Relaxed surfaces of V2Ru3Be (P4/mmm)

Miller indices refer to the conventional cell with roughly a = 3.0 Å, c = 8.7 Å. A slab's termination, or an adsorbate's site, needn't be the most stable one. Unless it was free, the lattice is the bulk crystal's, which may come from another functional.

A (110) slab with O added as an adsorbate (Be10ORu30V20), relaxed in r2SCAN with the first 36 atoms held:
61
Lattice="8.3364 0 0 0 8.633 0 0 0 22.8964" pbc="T T F"
V 0 1.576 5.977
V 4.168 1.576 5.977
V 0 7.057 5.977
V 4.168 7.057 5.977
Be 0 4.317 6.053
Be 4.168 4.317 6.053
Ru 2.084 0 6.152
Ru 6.252 0 6.152
Ru 2.084 2.98 6.168
Ru 6.252 2.98 6.168
Ru 2.084 5.653 6.168
Ru 6.252 5.653 6.168
V 2.084 1.564 8.048
V 6.252 1.564 8.048
V 2.084 7.069 8.048
V 6.252 7.069 8.048
Ru 0 0 8.093
Ru 4.168 0 8.093
Ru 0 2.933 8.141
Ru 4.168 2.933 8.141
Ru 0 5.7 8.141
Ru 4.168 5.7 8.141
Be 2.084 4.317 8.197
Be 6.252 4.317 8.197
Ru 2.084 0 10.198
Ru 6.252 0 10.198
V 0 1.554 10.198
V 4.168 1.554 10.198
Ru 2.084 2.925 10.198
Ru 6.252 2.925 10.198
Be 0 4.317 10.198
Be 4.168 4.317 10.198
Ru 2.084 5.708 10.198
Ru 6.252 5.708 10.198
V 0 7.079 10.198
V 4.168 7.079 10.198
Ru 8.33 2.941 12.244
Be 2.086 4.317 12.193
Be 6.236 4.317 12.211
Ru 8.33 5.692 12.244
Ru 4.162 0 12.273
Ru 8.322 0 12.303
V 2.066 1.567 12.346
V 6.265 1.576 12.349
Ru 4.164 2.933 12.262
Ru 4.164 5.7 12.262
V 2.066 7.066 12.346
V 6.265 7.057 12.349
Ru 6.062 0 14.225
Ru 2.054 2.992 14.222
Ru 6.283 2.967 14.238
Ru 2.054 5.641 14.222
Ru 6.283 5.666 14.238
Ru 2.194 0 14.27
Be 4.169 4.317 14.312
V 4.129 1.573 14.417
Be 8.319 4.317 14.374
V 4.129 7.06 14.417
V 0.008 1.584 14.5
V 0.008 7.049 14.5
O 0.387 0 15.434

A (110) slab with O added as an adsorbate (Be10ORu30V20), relaxed in r2SCAN with the first 36 atoms held:
61
Lattice="8.3364 0 0 0 8.633 0 0 0 22.8964" pbc="T T F"
V 0 1.576 5.977
V 4.168 1.576 5.977
V 0 7.057 5.977
V 4.168 7.057 5.977
Be 0 4.317 6.053
Be 4.168 4.317 6.053
Ru 2.084 0 6.152
Ru 6.252 0 6.152
Ru 2.084 2.98 6.168
Ru 6.252 2.98 6.168
Ru 2.084 5.653 6.168
Ru 6.252 5.653 6.168
V 2.084 1.564 8.048
V 6.252 1.564 8.048
V 2.084 7.069 8.048
V 6.252 7.069 8.048
Ru 0 0 8.093
Ru 4.168 0 8.093
Ru 0 2.933 8.141
Ru 4.168 2.933 8.141
Ru 0 5.7 8.141
Ru 4.168 5.7 8.141
Be 2.084 4.317 8.197
Be 6.252 4.317 8.197
Ru 2.084 0 10.198
Ru 6.252 0 10.198
V 0 1.554 10.198
V 4.168 1.554 10.198
Ru 2.084 2.925 10.198
Ru 6.252 2.925 10.198
Be 0 4.317 10.198
Be 4.168 4.317 10.198
Ru 2.084 5.708 10.198
Ru 6.252 5.708 10.198
V 0 7.079 10.198
V 4.168 7.079 10.198
Ru 0 2.948 12.239
Be 2.1 4.317 12.202
Be 6.236 4.317 12.202
Ru 0 5.685 12.239
Ru 0 0 12.285
Ru 4.168 0 12.299
V 2.066 1.57 12.347
V 6.27 1.57 12.347
Ru 4.168 2.931 12.261
Ru 4.168 5.702 12.261
V 2.066 7.063 12.347
V 6.27 7.063 12.347
Ru 2.057 2.977 14.229
Ru 6.279 2.977 14.229
Ru 2.057 5.656 14.229
Ru 6.279 5.656 14.229
Ru 2.209 0 14.259
Ru 6.128 0 14.259
Be 4.168 4.317 14.304
V 4.168 1.564 14.424
Be 0 4.317 14.384
V 4.168 7.069 14.424
V 0 1.621 14.487
V 0 7.012 14.487
O 0 0 15.404
